Relaxed structures: I4/mmm In(001) on Cmcm NiB(111)

6 cells of In(001) on 4 of NiB(111), with [100] along [3-1-2]; the film is strained by +1.0% and −4.9% in the plane and +4.4% along its normal. The learned potential PET-MAD placed the film on the substrate, for up to three pairs of terminations. DFT then relaxed up to 6 Å on each side of the interface, with the rest of the substrate held and the rest of the film rigid, and the same atoms of each slab alone.

The interface (B48In30Ni48), relaxed in r2SCAN+rVV10:
126
Lattice="5.0064 4.0068 0 -5.7102 8.0137 0 0 0 35.84" pbc="T T F"
B 0.738 1.621 6.718
B -2.117 5.628 6.718
B 1.814 5.628 6.718
B -1.041 9.634 6.718
Ni 0.81 3.685 6.896
Ni -2.045 7.692 6.896
Ni 1.885 7.692 6.896
Ni -0.97 11.699 6.896
Ni -1.166 2.09 7.203
B -1.143 4.255 7.164
B 2.788 4.255 7.164
Ni -4.021 6.097 7.203
Ni -0.091 6.097 7.203
B -3.998 8.262 7.164
B -0.067 8.262 7.164
Ni -2.946 10.104 7.203
B -2.059 3.424 8.599
B 1.872 3.424 8.599
B -4.914 7.431 8.599
B -0.983 7.431 8.599
Ni 0.803 1.531 8.837
Ni -2.052 5.538 8.837
Ni 1.878 5.538 8.837
Ni -0.977 9.545 8.837
Ni -0.101 3.932 9.236
Ni 3.829 3.932 9.236
Ni -2.957 7.939 9.236
Ni 0.974 7.939 9.236
B -1.138 2.07 9.346
B -3.993 6.077 9.346
B -0.063 6.077 9.346
B -2.918 10.083 9.346
B -0.996 5.232 10.635
B 2.934 5.232 10.635
B -3.852 9.238 10.635
B 0.079 9.238 10.635
Ni -2.062 3.361 10.77
Ni 1.869 3.361 10.77
Ni -4.917 7.368 10.77
Ni -0.986 7.368 10.77
Ni -0.079 1.735 11.195
Ni -2.934 5.742 11.195
Ni 0.997 5.742 11.195
Ni -1.858 9.749 11.195
B -0.075 3.881 11.352
B 3.856 3.881 11.352
B -2.93 7.888 11.352
B 1.001 7.888 11.352
B -1.001 3.038 12.621
B 2.93 3.037 12.621
B -3.856 7.044 12.621
B 0.075 7.044 12.621
Ni -0.997 5.184 12.778
Ni 2.934 5.184 12.778
Ni -3.852 9.191 12.778
Ni 0.079 9.191 12.778
Ni 0.999 3.554 13.196
Ni -1.856 7.562 13.194
Ni 2.073 7.563 13.19
Ni -0.785 11.57 13.193
B -0.071 1.695 13.347
B -2.928 5.703 13.343
B 1.005 5.703 13.347
B -1.852 9.712 13.344
B 0.087 4.859 14.624
B 4.012 4.861 14.63
B -2.775 8.871 14.621
B 1.153 8.869 14.623
Ni -0.976 2.997 14.758
Ni 2.951 3 14.776
Ni -3.843 7.008 14.756
Ni 0.096 7.004 14.767
Ni 0.999 1.375 15.177
Ni -1.852 5.384 15.164
Ni 2.078 5.385 15.179
Ni -0.777 9.393 15.169
B 0.995 3.522 15.386
B -1.865 7.534 15.371
B 2.062 7.531 15.37
B -0.788 11.542 15.385
B -2.765 6.691 16.682
B 1.167 6.71 16.732
B 0.104 2.705 16.754
Ni 0.116 4.865 16.802
Ni 4.053 4.867 16.82
Ni -2.748 8.875 16.785
Ni 1.176 8.854 16.807
B -1.68 10.726 16.759
Ni -1.838 3.262 17.098
Ni -0.783 7.247 17.135
Ni -4.685 7.259 17.136
Ni 2.089 3.286 17.156
B 1.06 1.362 17.32
B -1.788 5.318 17.28
B 2.149 5.388 17.33
B -0.742 9.358 17.279
In -2.825 6.596 19.241
In -0.017 0.254 19.415
In 0.98 4.655 19.407
In 0.033 8.228 19.44
In -2.874 9.977 19.368
In -1.784 3.105 19.663
In 0.723 2.663 21.925
In -1.139 5.503 21.882
In -0.663 10.152 21.925
In 3.135 4.786 22.004
In -3.113 8.083 22.016
In 1.32 7.508 22.123
In 0.423 0.415 24.486
In 2.926 2.419 24.486
In -1.48 3.086 24.486
In 1.023 5.09 24.486
In -3.384 5.758 24.486
In -0.88 7.761 24.486
In 0.723 2.746 26.9
In 3.227 4.749 26.9
In -1.18 5.417 26.9
In 1.323 7.421 26.9
In -3.083 8.088 26.9
In -0.58 10.092 26.9
In 0.424 0.413 29.332
In 2.927 2.417 29.332
In -1.479 3.085 29.332
In 1.024 5.088 29.332
In -3.383 5.756 29.332
In -0.879 7.759 29.332

The strained slab of I4/mmm In(001) alone (In30), relaxed in r2SCAN+rVV10:
30
Lattice="5.0064 4.0068 0 -5.7102 8.0137 0 0 0 23.04" pbc="T T F"
In 0.485 0.477 6.601
In 2.988 2.481 6.601
In -1.418 3.149 6.601
In 1.085 5.152 6.601
In -3.321 5.82 6.601
In -0.818 7.823 6.601
In 0.785 2.814 9.097
In 3.288 4.817 9.097
In -1.119 5.485 9.097
In 1.385 7.488 9.097
In -3.022 8.156 9.097
In -0.519 10.16 9.097
In 0.485 0.478 11.518
In 2.988 2.481 11.518
In -1.418 3.149 11.518
In 1.085 5.152 11.518
In -3.322 5.82 11.518
In -0.819 7.824 11.518
In 0.785 2.809 13.933
In 3.288 4.812 13.933
In -1.118 5.48 13.933
In 1.385 7.483 13.933
In -3.022 8.151 13.933
In -0.518 10.155 13.933
In 0.486 0.476 16.365
In 2.989 2.479 16.365
In -1.417 3.147 16.365
In 1.086 5.151 16.365
In -3.321 5.819 16.365
In -0.818 7.822 16.365
